Tetragonal BaCd2PBi from first principles

BaCd2PBi was modelled from BaMg2PBi (P4mm; itself a randomly generated crystal) by replacing Mg by Cd.

PBEsol: plane-wave DFT (ABINIT), gave the structure
PET-OMAD-S: machine-learned potential, relaxed for itself
PBEsol+D3(BJ): plane-wave DFT (GPAW), relaxed for itself

Computing times, on virtual CPUs of a shared server
Method | k-points | One run
PBEsol (ABINIT) | 7×7×5 | not given
PBEsol+D3(BJ) (GPAW) | 7×7×5 | 1.7 min on 2 CPUs
r2SCAN+D3(BJ) (GPAW) | 7×7×5 | 2.6 min on 4 CPUs
PET-OMAD-S | n/a | 1.3 s on 1 CPU
One run is the wall time to compute the 5-atom cell from scratch, at fixed geometry with those k-points, plus any analysis of its bands, orbitals and charges, which differs between methods.

The density of states is a broadened average over interpolated bands, and can be 20% or more from the value at the Fermi level itself. The orbitals' densities at the program's own Fermi level add up to more than the PBEsol density of states. Two such values in three are over 10% too low, and some by half. The formation energy's elemental references include orthorhombic P.

{"space_group": "P4mm (No. 99)", "abc_angstrom": [4.689, 4.689, 7.278], "angles": [90, 90, 90], "sites": [["Cd", "2c", 0, 0.5, 0.5545], ["P", "1b", 0.5, 0.5, 0.3943], ["Ba", "1b", 0.5, 0.5, 0.9672], ["Bi", "1a", 0, 0, 0.8297]]}

Formation energy (eV/atom): PET-OMAD-S gives −0.394, PBEsol+D3(BJ) gives −0.340
Volume per atom (Å³): PBEsol gives 32.01, PET-OMAD-S gives 31.91, PBEsol+D3(BJ) gives 30.42
Density of states at E_F (states/eV per atom): PBEsol gives 0.06, PBEsol+D3(BJ) gives 0.05

It has no band gap in PBEsol.

At 0 K, PET-OMAD-S finds almost no stiffness against one strain.